Relaxed surfaces of CsSiSc4Te4 (R-3m)

Miller indices refer to the conventional cell with roughly a = 4.1 Å, c = 56.6 Å. A slab's termination, or an adsorbate's site, needn't be the most stable one. Unless it was free, the lattice is the bulk crystal's, which may come from another functional.

A (0001) slab (2 Cs, 8 Sc, 2 Si and 8 Te atoms), relaxed in r2SCAN+rVV10:
20
Lattice="4.1203 0 0 0 7.1366 0 0 0 35.3357" pbc="T T F"
Cs 0 7.091 8.404
Te 0 2.424 10.997
Te 2.06 5.906 11.052
Sc 2.06 1.208 12.626
Sc 0 4.742 12.698
Te 0 0.011 14.408
Te 2.06 3.557 14.434
Sc 0 2.374 16.312
Sc 2.06 5.952 16.307
Si 2.06 1.189 17.668
Si 0 4.758 17.668
Sc 0 0.005 19.024
Sc 2.06 3.564 19.029
Te 0 2.368 20.928
Te 2.06 5.958 20.902
Sc 0 4.774 22.638
Sc 2.06 1.171 22.71
Te 2.06 3.609 24.283
Te 0 7.091 24.338
Cs 0 2.424 26.932

A (0001) slab with Sc4SiTe4 beyond the crystal's formula (1 Cs, 8 Sc, 2 Si and 8 Te atoms), relaxed in r2SCAN+rVV10:
19
Lattice="4.1203 0 0 -2.0602 3.5683 0 0 0 48.6117" pbc="T T F"
Te 0 0 8.12
Sc 0 2.379 9.652
Te 2.06 1.189 11.553
Sc 0 0 13.41
Si 0 2.379 14.816
Sc 2.06 1.189 16.171
Te 0 0 18.068
Sc 0 2.379 19.816
Te 2.06 1.189 21.467
Cs 0 0 24.306
Te 0 2.379 27.145
Sc 2.06 1.189 28.796
Te 0 0 30.543
Sc 0 2.379 32.44
Si 2.06 1.189 33.796
Sc 0 0 35.202
Te 0 2.379 37.058
Sc 2.06 1.189 38.96
Te 0 0 40.492
